Relaxed structures from a DFT study of Ti(OtBu)4 adsorbed on bare C54-TiSi2(001)

They can include metastable forms and reference structures, such as a clean host or a free molecule. Learned potentials proposed many of the starting structures, and made any amorphous part.

A slab (C16H36O4Si64Ti33), relaxed in r2SCAN+rVV10 with the first 48 atoms held:
153
Lattice="12.5473 0 0 -1.763 12.492 0 0 0 30" pbc="T T F"
Si 4.962 0.254 5
Ti 2.242 0.781 5
Si 12.07 1.307 5
Si 9.447 1.816 5
Ti 6.727 2.342 5
Si 4.008 2.869 5
Si 1.384 3.377 5
Ti 11.212 3.904 5
Si 8.493 4.43 5
Si 5.869 4.939 5
Ti 3.15 5.465 5
Si 0.43 5.992 5
Si 10.354 6.5 5
Ti 7.635 7.027 5
Si 4.915 7.553 5
Si 2.292 8.062 5
Ti -0.428 8.588 5
Si 9.4 9.115 5
Si 6.776 9.623 5
Ti 4.057 10.15 5
Si 1.337 10.676 5
Si -1.286 11.184 5
Ti 8.542 11.711 5
Si 5.822 12.238 5
Ti 0 0 7.127
Si 9.828 0.527 7.127
Si 7.204 1.035 7.127
Ti 4.485 1.562 7.127
Si 1.765 2.088 7.127
Si 11.689 2.596 7.127
Ti 8.97 3.123 7.127
Si 6.25 3.65 7.127
Si 3.627 4.158 7.127
Ti 0.907 4.684 7.127
Si 10.735 5.211 7.127
Si 8.112 5.719 7.127
Ti 5.392 6.246 7.127
Si 2.673 6.773 7.127
Si 0.049 7.281 7.127
Ti 9.877 7.808 7.127
Si 7.157 8.334 7.127
Si 4.534 8.842 7.127
Ti 1.815 9.369 7.127
Si -0.905 9.896 7.127
Si 9.019 10.404 7.127
Ti 6.299 10.931 7.127
Si 3.58 11.457 7.127
Si 0.956 11.965 7.127
Ti 6.268 0.001 9.24
Si 0.898 1.066 9.244
Si 8.072 2.057 9.244
Ti 2.702 3.121 9.24
Si 4.476 5.184 9.249
Si 6.297 7.315 9.244
Si 0.911 8.299 9.244
Si 2.732 10.43 9.249
Si 3.546 0.571 9.28
Ti 10.759 1.562 9.322
Si 5.425 2.552 9.28
Si -0.039 3.686 9.262
Si 9.855 4.227 9.304
Ti 7.157 4.682 9.316
Si 1.841 5.674 9.299
Ti -0.877 6.251 9.265
Ti 3.604 7.807 9.346
Ti 8.085 9.364 9.265
Si 5.367 9.941 9.299
Ti 0.05 10.933 9.316
Si 9.899 11.388 9.303
Si 7.246 11.929 9.262
Si 8.954 6.78 9.365
Si 10.8 8.835 9.365
Si 7.659 3.156 11.332
Si 6.635 6.177 11.311
Si 0.574 9.438 11.311
Si -0.451 12.459 11.332
Si 11.277 0.094 11.374
Ti 8.58 0.747 11.377
Ti 0.391 2.376 11.377
Si 10.241 3.029 11.374
Ti 4.985 3.848 11.369
Si -0.346 4.923 11.35
Si 4.093 6.268 11.381
Ti 1.446 7.018 11.426
Ti 5.763 8.597 11.426
Si 3.116 9.347 11.381
Si 7.554 10.692 11.35
Ti 2.223 11.767 11.368
Si 5.869 1.202 11.456
Si 3.102 1.921 11.456
Si 2.274 4.299 11.455
Si 11.23 7.478 11.459
Si 8.526 8.137 11.459
Si 4.935 11.315 11.455
Ti 9.351 5.527 11.695
Ti 10.405 10.089 11.695
H 1.267 6.173 13.358
H 5.939 9.442 13.359
O 9.22 5.741 13.646
O 10.536 9.873 13.645
H 6.064 7.633 13.659
Ti 9.878 7.808 13.686
H 1.146 7.983 13.66
H 6.855 4.429 13.777
H 0.354 11.187 13.776
H 0.158 0.126 13.95
H 8.815 2.997 13.952
C 1.247 6.988 14.108
C 5.962 8.626 14.108
H -0.464 4.767 14.227
H 7.673 10.848 14.225
H 6.767 5.99 14.615
H 2.204 6.936 14.629
O 11.419 7.264 14.608
O 8.337 8.351 14.608
H 5.005 8.676 14.63
H 0.442 9.625 14.614
H 10.299 3.556 14.734
C 7.16 4.977 14.674
C 0.049 10.638 14.673
H 9.458 12.06 14.733
C 9.211 3.571 14.789
C 8.679 5 14.784
C -1.47 10.616 14.784
C 10.546 12.045 14.788
C 0.069 6.685 15.064
C 7.14 8.93 15.063
C -0.044 5.159 15.155
C 7.253 10.456 15.154
H 0.948 4.721 15.296
H 6.262 10.895 15.294
H 6.722 4.478 15.542
H 0.487 11.137 15.541
H 0.068 0.048 15.713
H 8.905 3.076 15.714
H -0.67 4.845 15.989
H 7.88 10.771 15.987
C 9.088 5.681 16.088
H 8.773 6.72 16.102
H 10.985 8.896 16.102
C 10.669 9.935 16.088
H 10.164 5.651 16.223
H 9.593 9.965 16.223
H 6.581 7.305 16.409
H 0.63 8.311 16.408
C 0.404 7.245 16.451
C 6.806 8.37 16.451
H 8.617 5.16 16.925
H 1.268 6.725 16.868
H 5.941 8.89 16.868
H -1.407 10.456 16.924
H -0.445 7.099 17.122
H 7.655 8.518 17.121

A slab (C16H36O4Si64Ti33), relaxed in r2SCAN+rVV10 with the first 48 atoms held:
153
Lattice="12.5473 0 0 -1.763 12.492 0 0 0 30" pbc="T T F"
Si 4.962 0.254 5
Ti 2.242 0.781 5
Si 12.07 1.307 5
Si 9.447 1.816 5
Ti 6.727 2.342 5
Si 4.008 2.869 5
Si 1.384 3.377 5
Ti 11.212 3.904 5
Si 8.493 4.43 5
Si 5.869 4.939 5
Ti 3.15 5.465 5
Si 0.43 5.992 5
Si 10.354 6.5 5
Ti 7.635 7.027 5
Si 4.915 7.553 5
Si 2.292 8.062 5
Ti -0.428 8.588 5
Si 9.4 9.115 5
Si 6.776 9.623 5
Ti 4.057 10.15 5
Si 1.337 10.676 5
Si -1.286 11.184 5
Ti 8.542 11.711 5
Si 5.822 12.238 5
Ti 0 0 7.127
Si 9.828 0.527 7.127
Si 7.204 1.035 7.127
Ti 4.485 1.562 7.127
Si 1.765 2.088 7.127
Si 11.689 2.596 7.127
Ti 8.97 3.123 7.127
Si 6.25 3.65 7.127
Si 3.627 4.158 7.127
Ti 0.907 4.684 7.127
Si 10.735 5.211 7.127
Si 8.112 5.719 7.127
Ti 5.392 6.246 7.127
Si 2.673 6.773 7.127
Si 0.049 7.281 7.127
Ti 9.877 7.808 7.127
Si 7.157 8.334 7.127
Si 4.534 8.842 7.127
Ti 1.815 9.369 7.127
Si -0.905 9.896 7.127
Si 9.019 10.404 7.127
Ti 6.299 10.931 7.127
Si 3.58 11.457 7.127
Si 0.956 11.965 7.127
Si 0.932 1.028 9.238
Si 8.074 2.033 9.236
Ti 2.715 3.097 9.239
Si -0.01 3.655 9.247
Si 6.293 7.299 9.23
Si 1.035 8.263 9.232
Si 10.687 8.909 9.222
Ti 8.076 9.377 9.247
Si 5.342 9.935 9.246
Si 9.845 11.477 9.239
Ti 6.269 0.006 9.261
Ti 10.757 1.57 9.303
Si 9.903 4.167 9.267
Ti 7.223 4.672 9.317
Si 4.521 5.131 9.299
Si 1.863 5.651 9.269
Si 8.951 6.833 9.338
Ti 3.618 7.79 9.318
Si 2.693 10.476 9.328
Ti 0.011 10.916 9.31
Si 7.216 11.926 9.283
Si 3.573 0.521 9.358
Si 5.415 2.593 9.355
Ti -0.887 6.281 9.374
Si -0.325 8.782 11.074
Si 11.303 0.162 11.346
Si 7.719 3.147 11.307
Si 2.292 4.404 11.345
Si 6.744 6.243 11.324
Ti 5.704 8.585 11.34
Si 4.946 11.101 11.333
Si -0.465 12.367 11.303
Ti 8.586 0.724 11.414
Si 5.859 1.261 11.44
Si 3.145 1.882 11.441
Ti 0.436 2.313 11.388
Si 10.27 3.013 11.389
Si -0.276 4.773 11.387
Ti 9.348 5.467 11.378
Si 4.172 6.335 11.358
Ti 1.436 6.923 11.418
Si 2.868 9.211 11.357
Ti 10.169 10.185 11.379
Si 7.476 10.543 11.416
Si 8.388 8.213 11.554
Ti 5.009 3.832 11.698
Ti 2.285 11.82 11.71
Si 11.417 6.81 12.144
H 0.587 3.11 13.34
H 6.617 12.403 13.347
O 5.164 3.627 13.643
O 2.097 11.989 13.645
H 0.697 1.318 13.718
Ti 4.505 1.558 13.696
H 8.33 1.719 13.683
H -0.244 10.658 13.66
H 7.535 4.929 13.758
H 5.582 6.375 13.936
H 1.698 9.235 13.883
C 8.401 0.714 14.111
C 0.604 2.328 14.125
H 2.298 4.573 14.208
H 4.91 11.009 14.242
H 9.365 0.617 14.614
O 6.04 1.02 14.613
O 2.975 2.094 14.616
H 12.189 2.412 14.634
H 7.619 3.375 14.611
C 0.016 11.171 14.591
H -0.399 12.177 14.572
C 7.23 4.39 14.661
H 4.094 5.82 14.715
C 2.07 9.791 14.743
H 3.159 9.779 14.715
C 5.71 4.374 14.776
C 5.182 5.804 14.774
C 1.531 11.215 14.753
C 7.23 0.428 15.074
C 1.772 2.665 15.072
C 1.873 4.193 15.139
C 5.335 11.397 15.169
H 0.877 4.628 15.264
H 6.321 10.947 15.312
H -0.435 10.621 15.421
H 7.672 4.897 15.522
H 5.486 6.301 15.698
H 1.741 9.279 15.651
H 2.491 4.526 15.972
H 4.704 11.093 16.003
H 3.346 0.426 16.093
H 5.61 2.662 16.104
C 5.302 3.702 16.085
C 1.897 11.88 16.077
H 4.226 3.741 16.222
H 2.969 11.847 16.244
H 1.222 1.053 16.436
H 7.806 2.056 16.409
C 7.572 0.992 16.457
C 1.449 2.119 16.467
H 8.433 0.467 16.875
H 0.587 2.644 16.884
H 5.778 4.225 16.917
H 1.402 11.347 16.892
H 6.723 0.854 17.13
H 2.302 2.274 17.131

The free adsorbate (C16H36O4Ti), relaxed in r2SCAN+rVV10:
57
C16H36O4Ti
Ti 0.001 0 -0.002
C 3.126 -1.441 -0.262
C 2.609 -1.182 1.15
C 2.542 -2.48 1.948
C 3.484 -0.157 1.866
O 1.292 -0.654 1.076
H 2.481 -2.157 -0.774
H 3.133 -0.514 -0.838
H 4.141 -1.843 -0.238
H 2.111 -2.294 2.932
H 1.917 -3.21 1.429
H 3.538 -2.908 2.075
H 3.531 0.767 1.286
H 4.499 -0.536 1.993
H 3.068 0.07 2.848
C 2.572 2.492 -1.82
C 1.205 2.599 -1.151
C 0.263 3.456 -1.99
C 1.337 3.166 0.26
O 0.656 1.291 -1.08
H 2.472 2.027 -2.802
H 3.022 3.479 -1.943
H 3.242 1.88 -1.214
H 0.127 3.011 -2.976
H 0.662 4.465 -2.111
H -0.712 3.529 -1.505
H 1.756 4.174 0.238
H 0.359 3.206 0.742
H 1.988 2.532 0.864
C -3.482 0.157 1.866
C -2.608 1.182 1.149
C -2.541 2.481 1.946
C -3.127 1.44 -0.262
O -1.292 0.655 1.074
H -4.498 0.536 1.994
H -3.529 -0.767 1.287
H -3.066 -0.069 2.848
H -1.917 3.211 1.427
H -2.11 2.295 2.93
H -3.537 2.909 2.074
H -2.483 2.157 -0.775
H -3.133 0.513 -0.838
H -4.142 1.842 -0.238
C -0.263 -3.457 -1.989
C -1.205 -2.6 -1.15
C -1.338 -3.167 0.26
C -2.571 -2.49 -1.82
O -0.655 -1.292 -1.079
H -0.127 -3.012 -2.975
H 0.711 -3.531 -1.504
H -0.664 -4.466 -2.111
H -1.759 -4.174 0.238
H -1.988 -2.532 0.864
H -0.36 -3.209 0.742
H -2.471 -2.025 -2.801
H -3.241 -1.879 -1.213
H -3.023 -3.477 -1.944

A slab (C16H36O4Si64Ti33), relaxed in rev-vdW-DF2 with the first 48 atoms held:
153
Lattice="12.6175 0 0 -1.7729 12.5619 0 0 0 30.168" pbc="T T F"
Si 4.99 0.255 5.028
Ti 2.255 0.785 5.028
Si 12.138 1.314 5.028
Si 9.5 1.826 5.028
Ti 6.765 2.355 5.028
Si 4.03 2.885 5.028
Si 1.392 3.396 5.028
Ti 11.275 3.926 5.028
Si 8.541 4.455 5.028
Si 5.902 4.967 5.028
Ti 3.168 5.496 5.028
Si 0.432 6.026 5.028
Si 10.412 6.536 5.028
Ti 7.678 7.066 5.028
Si 4.942 7.595 5.028
Si 2.305 8.107 5.028
Ti -0.43 8.636 5.028
Si 9.453 9.166 5.028
Si 6.814 9.677 5.028
Ti 4.08 10.207 5.028
Si 1.344 10.736 5.028
Si -1.293 11.247 5.028
Ti 8.59 11.777 5.028
Si 5.855 12.306 5.028
Ti 0 0 7.167
Si 9.883 0.53 7.167
Si 7.244 1.041 7.167
Ti 4.51 1.571 7.167
Si 1.775 2.1 7.167
Si 11.755 2.611 7.167
Ti 9.02 3.141 7.167
Si 6.285 3.67 7.167
Si 3.647 4.181 7.167
Ti 0.912 4.71 7.167
Si 10.795 5.24 7.167
Si 8.157 5.751 7.167
Ti 5.422 6.281 7.167
Si 2.688 6.811 7.167
Si 0.049 7.322 7.167
Ti 9.932 7.852 7.167
Si 7.197 8.381 7.167
Si 4.559 8.892 7.167
Ti 1.825 9.421 7.167
Si -0.91 9.951 7.167
Si 9.069 10.462 7.167
Ti 6.334 10.992 7.167
Si 3.6 11.521 7.167
Si 0.961 12.032 7.167
Ti 6.303 0.002 9.294
Si 3.573 0.571 9.329
Si 0.898 1.065 9.297
Si 8.123 2.075 9.297
Si 5.448 2.569 9.329
Ti 2.718 3.138 9.294
Si -0.031 3.706 9.313
Si 4.505 5.221 9.301
Si 1.847 5.708 9.345
Ti -0.88 6.285 9.318
Si 6.327 7.35 9.294
Si 0.921 8.351 9.294
Ti 8.128 9.417 9.317
Si 5.401 9.994 9.345
Si 2.743 10.481 9.301
Si 7.279 11.996 9.313
Ti 10.819 1.57 9.364
Si 9.906 4.244 9.361
Ti 7.197 4.709 9.358
Si 9.015 6.82 9.418
Ti 3.624 7.851 9.39
Si 10.85 8.882 9.419
Ti 0.05 10.993 9.358
Si 9.959 11.458 9.361
Si 11.331 0.116 11.443
Ti 8.62 0.757 11.43
Ti 0.402 2.383 11.43
Si 10.308 3.025 11.443
Si 7.698 3.194 11.398
Ti 5.01 3.882 11.42
Si -0.363 4.943 11.422
Si 6.692 6.203 11.375
Si 4.12 6.325 11.447
Si 3.129 9.377 11.447
Si 0.557 9.499 11.375
Si 7.612 10.76 11.422
Ti 2.239 11.821 11.42
Si -0.451 12.508 11.398
Si 5.878 1.218 11.52
Si 3.144 1.923 11.52
Si 2.276 4.343 11.513
Ti 1.444 7.058 11.469
Si 11.296 7.516 11.529
Si 8.57 8.187 11.529
Ti 5.805 8.645 11.469
Si 4.973 11.359 11.513
Ti 9.409 5.552 11.754
Ti 10.457 10.151 11.753
H 1.27 6.213 13.408
H 5.976 9.489 13.409
O 9.263 5.769 13.706
H 6.115 7.668 13.72
H 1.135 8.034 13.721
O 10.603 9.934 13.706
H 6.886 4.463 13.808
Ti 9.934 7.852 13.759
H 0.363 11.24 13.806
H 0.171 0.135 13.991
H 8.852 3.005 13.993
C 1.245 7.031 14.168
C 6.004 8.671 14.169
H -0.464 4.792 14.277
H 7.713 10.91 14.275
C 7.189 4.991 14.727
H 6.786 6.01 14.695
H 2.213 6.985 14.689
O 11.478 7.298 14.68
O 8.388 8.405 14.68
H 5.036 8.715 14.69
H 0.463 9.693 14.695
C 0.06 10.712 14.726
C 9.249 3.58 14.841
H 10.345 3.565 14.785
C 8.714 5.014 14.845
C -1.465 10.689 14.844
H 9.522 12.138 14.784
C 10.618 12.123 14.839
C 0.07 6.717 15.13
C 7.18 8.986 15.13
C -0.045 5.186 15.216
C 7.294 10.517 15.214
H 0.953 4.741 15.362
H 6.297 10.962 15.361
H 6.746 4.461 15.585
H 0.503 11.242 15.585
H 0.083 0.068 15.767
H 8.94 3.074 15.769
H 7.931 10.834 16.05
H -0.681 4.869 16.052
C 9.117 5.689 16.16
H 8.812 6.739 16.175
H 11.056 8.965 16.175
C 10.75 10.015 16.16
H 10.199 5.644 16.311
H 9.668 10.059 16.311
C 0.411 7.274 16.523
H 6.611 7.356 16.485
H 0.64 8.347 16.484
C 6.839 8.43 16.523
H 1.285 6.748 16.938
H 5.965 8.954 16.938
H 8.628 5.166 16.996
H -1.377 10.538 16.995
H -0.439 7.123 17.205
H 7.69 8.581 17.204

A slab (C16H36O4Si64Ti33), relaxed in vdW-DF2 with the first 48 atoms held:
153
Lattice="12.8861 0 0 -1.8106 12.8293 0 0 0 30.81" pbc="T T F"
Si 5.096 0.261 5.135
Ti 2.303 0.802 5.135
Si 12.396 1.342 5.135
Si 9.702 1.865 5.135
Ti 6.909 2.405 5.135
Si 4.116 2.946 5.135
Si 1.421 3.468 5.135
Ti 11.515 4.009 5.135
Si 8.722 4.55 5.135
Si 6.028 5.072 5.135
Ti 3.235 5.613 5.135
Si 0.442 6.154 5.135
Si 10.634 6.676 5.135
Ti 7.841 7.217 5.135
Si 5.048 7.757 5.135
Si 2.354 8.28 5.135
Ti -0.44 8.82 5.135
Si 9.654 9.361 5.135
Si 6.959 9.883 5.135
Ti 4.166 10.424 5.135
Si 1.373 10.964 5.135
Si -1.321 11.486 5.135
Ti 8.773 12.027 5.135
Si 5.979 12.568 5.135
Ti 0 0 7.319
Si 10.093 0.541 7.319
Si 7.399 1.063 7.319
Ti 4.606 1.604 7.319
Si 1.813 2.144 7.319
Si 12.005 2.666 7.319
Ti 9.212 3.207 7.319
Si 6.419 3.749 7.319
Si 3.725 4.27 7.319
Ti 0.931 4.811 7.319
Si 11.025 5.352 7.319
Si 8.331 5.873 7.319
Ti 5.538 6.415 7.319
Si 2.745 6.956 7.319
Si 0.05 7.478 7.319
Ti 10.144 8.019 7.319
Si 7.35 8.559 7.319
Si 4.656 9.081 7.319
Ti 1.864 9.622 7.319
Si -0.929 10.163 7.319
Si 9.262 10.685 7.319
Ti 6.469 11.226 7.319
Si 3.677 11.766 7.319
Si 0.982 12.288 7.319
Si 3.803 0.504 9.49
Si 0.835 1.077 9.479
Ti 11.049 1.604 9.541
Si 8.377 2.13 9.479
Si 5.408 2.703 9.49
Si -0.029 3.789 9.464
Ti 7.344 4.81 9.508
Si 4.537 5.404 9.489
Si 1.887 5.821 9.494
Ti -0.899 6.426 9.512
Si 6.486 7.445 9.461
Ti 3.701 8.018 9.546
Si 0.916 8.591 9.461
Ti 8.3 9.611 9.512
Si 5.514 10.216 9.494
Si 2.864 10.633 9.489
Ti 0.057 11.226 9.508
Si 7.43 12.248 9.464
Ti 6.459 0.015 9.615
Ti 2.753 3.192 9.615
Si 10.062 4.337 9.597
Si 9.253 6.955 9.617
Si 11.034 9.082 9.617
Si 10.225 11.7 9.597
Si 2.289 0.693 11.382
Si 6.923 2.514 11.382
Ti 1.381 7.233 11.54
Ti 6.02 8.804 11.54
Si 11.816 0.153 11.647
Ti 8.854 0.766 11.612
Ti 0.357 2.442 11.612
Si 10.283 3.055 11.648
Ti 4.936 4.078 11.614
Si -0.57 4.878 11.589
Si 6.93 6.273 11.588
Si 0.471 9.763 11.588
Si 7.971 11.159 11.588
Ti 2.465 11.959 11.614
Si 4.412 6.615 11.686
Si 11.552 7.792 11.731
Si 8.736 8.245 11.731
Si 2.989 9.422 11.686
Si 1.923 4.701 11.774
Si 5.479 11.336 11.773
Ti 9.731 5.728 12.014
Ti 10.556 10.31 12.014
Si 6.322 0.474 12.597
Si 2.89 2.734 12.597
H 1.249 6.999 13.739
H 6.152 9.039 13.739
H 7.423 4.215 14.011
O 9.597 5.842 13.993
O 10.69 10.196 13.993
H -0.023 11.823 14.011
Ti 10.143 8.019 14.085
H 12.531 0.223 14.287
H 9.566 2.986 14.287
H 6.238 7.39 14.453
H 1.163 8.648 14.453
H -0.176 5.145 14.592
H 7.577 10.893 14.59
C 1.252 7.588 14.672
C 6.148 8.451 14.671
H 10.971 3.764 15.026
C 7.63 4.707 14.964
H 7.069 5.641 15.008
O 11.717 7.564 15.036
O 8.569 8.475 15.036
H 0.332 10.397 15.008
C -0.229 11.331 14.964
H 9.316 12.274 15.025
C 9.895 3.616 15.111
C 9.14 4.962 15.131
H 2.221 7.397 15.142
H 5.179 8.641 15.141
C 11.146 11.076 15.131
C 10.392 12.422 15.111
C 0.126 5.535 15.565
C 0.09 7.082 15.558
C 7.31 8.957 15.557
C 7.275 10.504 15.564
H 7.272 4.053 15.765
H 1.142 5.185 15.771
H 6.258 10.854 15.77
H 0.128 11.985 15.765
H 12.403 0.127 16.045
H 9.695 3.083 16.046
H -0.532 5.123 16.329
H 7.933 10.916 16.328
C 9.417 5.671 16.472
H 8.985 6.665 16.488
H 11.301 9.374 16.488
C 10.869 10.367 16.472
H 10.483 5.761 16.66
H 9.803 10.278 16.659
H 6.973 7.346 17.012
C 0.284 7.612 17.001
C 7.117 8.428 17
H 0.428 8.693 17.011
H 8.975 5.082 17.281
H 11.312 10.957 17.281
H 1.162 7.146 17.455
H 6.238 8.893 17.454
H -0.59 7.371 17.61
H 7.99 8.668 17.61

A slab (C16H36O4Si64Ti33), relaxed in optB88-vdW with the first 48 atoms held:
153
Lattice="12.6778 0 0 -1.7814 12.6219 0 0 0 30.312" pbc="T T F"
Si 5.014 0.257 5.052
Ti 2.265 0.789 5.052
Si 12.195 1.321 5.052
Si 9.545 1.835 5.052
Ti 6.797 2.366 5.052
Si 4.05 2.899 5.052
Si 1.398 3.412 5.052
Ti 11.329 3.945 5.052
Si 8.581 4.476 5.052
Si 5.93 4.99 5.052
Ti 3.183 5.522 5.052
Si 0.434 6.054 5.052
Si 10.462 6.568 5.052
Ti 7.714 7.1 5.052
Si 4.966 7.632 5.052
Si 2.316 8.146 5.052
Ti -0.433 8.677 5.052
Si 9.498 9.21 5.052
Si 6.847 9.723 5.052
Ti 4.099 10.256 5.052
Si 1.351 10.787 5.052
Si -1.299 11.3 5.052
Ti 8.631 11.833 5.052
Si 5.883 12.365 5.052
Ti 0 0 7.201
Si 9.93 0.532 7.201
Si 7.279 1.046 7.201
Ti 4.532 1.578 7.201
Si 1.783 2.11 7.201
Si 11.811 2.623 7.201
Ti 9.063 3.156 7.201
Si 6.315 3.688 7.201
Si 3.665 4.201 7.201
Ti 0.916 4.733 7.201
Si 10.847 5.265 7.201
Si 8.196 5.779 7.201
Ti 5.448 6.311 7.201
Si 2.701 6.843 7.201
Si 0.049 7.357 7.201
Ti 9.98 7.889 7.201
Si 7.231 8.421 7.201
Si 4.581 8.934 7.201
Ti 1.834 9.466 7.201
Si -0.914 9.999 7.201
Si 9.113 10.512 7.201
Ti 6.364 11.045 7.201
Si 3.617 11.576 7.201
Si 0.966 12.089 7.201
Si 0.801 1.091 9.318
Si 8.262 2.064 9.318
Si -0.05 3.742 9.338
Si 4.493 5.302 9.338
Si 1.837 5.76 9.337
Ti 11.779 6.327 9.347
Si 6.373 7.35 9.322
Si 0.909 8.426 9.322
Ti 8.181 9.45 9.347
Si 5.445 10.017 9.337
Si 2.789 10.475 9.338
Si 7.332 12.035 9.337
Si 3.736 0.497 9.356
Ti 10.87 1.578 9.397
Si 5.327 2.658 9.357
Si 9.924 4.27 9.432
Ti 7.227 4.73 9.388
Ti 3.641 7.889 9.365
Ti 0.055 11.047 9.388
Si 10.036 11.507 9.432
Ti 6.353 0.021 9.456
Ti 2.711 3.134 9.456
Si 9.071 6.842 9.451
Si 10.889 8.935 9.451
Si 2.139 0.578 11.211
Si 6.925 2.577 11.211
Si -0.521 4.903 11.438
Si 6.778 6.196 11.407
Ti 1.388 7.11 11.447
Ti 5.896 8.668 11.447
Si 0.505 9.581 11.407
Si 7.805 10.875 11.438
Si 11.623 0.169 11.467
Ti 8.712 0.725 11.474
Ti 0.352 2.43 11.474
Si 10.12 2.987 11.467
Ti 4.887 4.027 11.464
Si 2.01 4.611 11.511
Si 4.186 6.52 11.473
Si 11.358 7.608 11.543
Si 8.604 8.17 11.543
Si 3.098 9.257 11.473
Si 5.274 11.167 11.511
Ti 2.397 11.75 11.463
Ti 9.543 5.631 11.814
Ti 10.418 10.146 11.814
Si 6.158 0.561 12.303
Si 2.907 2.594 12.303
H 1.23 6.42 13.446
H 6.05 9.359 13.445
H 7.034 4.402 13.768
O 9.354 5.79 13.755
Ti 9.982 7.889 13.821
O 10.607 9.988 13.755
H 0.25 11.374 13.768
H 6.126 7.579 13.904
H 1.157 8.199 13.907
H 0.042 0.15 14
H 9.024 3.006 14
H -0.418 4.886 14.326
C 1.234 7.17 14.27
C 6.048 8.608 14.268
H 7.701 10.892 14.324
C 7.287 4.91 14.71
H 6.84 5.908 14.709
O 11.527 7.371 14.737
O 8.433 8.407 14.734
H 0.442 9.868 14.709
C -0.004 10.867 14.71
H 10.484 3.596 14.82
H 2.204 7.042 14.768
H 5.079 8.734 14.768
H 9.478 12.183 14.82
C 9.39 3.578 14.859
C 8.807 4.992 14.874
C 11.154 10.786 14.874
C 10.572 12.201 14.859
C 0.065 6.808 15.212
C 7.218 8.97 15.209
C -0.022 5.274 15.272
C 7.305 10.504 15.27
H 0.979 4.846 15.425
H 6.304 10.931 15.423
H 6.848 4.332 15.535
H 0.436 11.444 15.535
H 12.659 0.103 15.774
H 9.085 3.053 15.774
H -0.663 4.934 16.091
H 7.945 10.843 16.09
C 9.16 5.668 16.203
H 8.833 6.707 16.216
H 11.127 9.072 16.217
C 10.8 10.111 16.203
H 10.236 5.646 16.381
H 9.724 10.132 16.381
H 6.7 7.344 16.584
C 0.367 7.36 16.616
H 0.584 8.434 16.586
C 6.917 8.417 16.613
H 8.664 5.13 17.021
H 1.235 6.844 17.044
H 6.049 8.933 17.042
H -1.381 10.649 17.021
H -0.494 7.196 17.276
H 7.778 8.581 17.273

The free adsorbate (C16H36O4Ti), relaxed in optB88-vdW:
57
C16H36O4Ti
Ti 0.149 -0.265 0.406
C -2.461 1.178 -2.008
C -2.333 1.404 -0.498
C -2.502 2.886 -0.152
C -3.336 0.54 0.273
O -1.009 1.025 -0.106
H -1.714 1.774 -2.545
H -2.302 0.12 -2.247
H -3.458 1.469 -2.362
H -2.38 3.04 0.926
H -1.749 3.485 -0.676
H -3.498 3.242 -0.443
H -3.167 -0.521 0.055
H -4.365 0.798 -0.004
H -3.216 0.692 1.352
C 2.084 2.017 -1.647
C 2.235 0.498 -1.778
C 3.71 0.09 -1.771
C 1.534 -0.008 -3.044
O 1.62 -0.123 -0.645
H 2.584 2.37 -0.738
H 2.53 2.526 -2.51
H 1.023 2.287 -1.587
H 4.189 0.425 -0.843
H 4.243 0.535 -2.62
H 3.802 -1 -1.832
H 1.984 0.432 -3.942
H 1.618 -1.099 -3.114
H 0.471 0.261 -3.02
C -1.289 -2.882 -1.865
C -0.65 -3.136 -0.495
C 0.782 -3.657 -0.65
C -1.5 -4.107 0.33
O -0.61 -1.9 0.223
H -1.354 -3.811 -2.444
H -2.302 -2.48 -1.741
H -0.693 -2.159 -2.434
H 1.235 -3.811 0.337
H 1.392 -2.932 -1.2
H 0.792 -4.611 -1.191
H -1.054 -4.248 1.321
H -2.512 -3.706 0.46
H -1.57 -5.082 -0.167
C 1.6 2.162 2.345
C 0.857 1.041 3.081
C -0.476 1.55 3.639
C 1.728 0.453 4.195
O 0.576 -0.021 2.163
H 2.527 1.775 1.906
H 0.974 2.57 1.541
H 1.854 2.979 3.032
H -0.315 2.352 4.37
H -1.015 0.732 4.13
H -1.098 1.94 2.825
H 1.969 1.216 4.946
H 2.664 0.066 3.776
H 1.203 -0.372 4.688
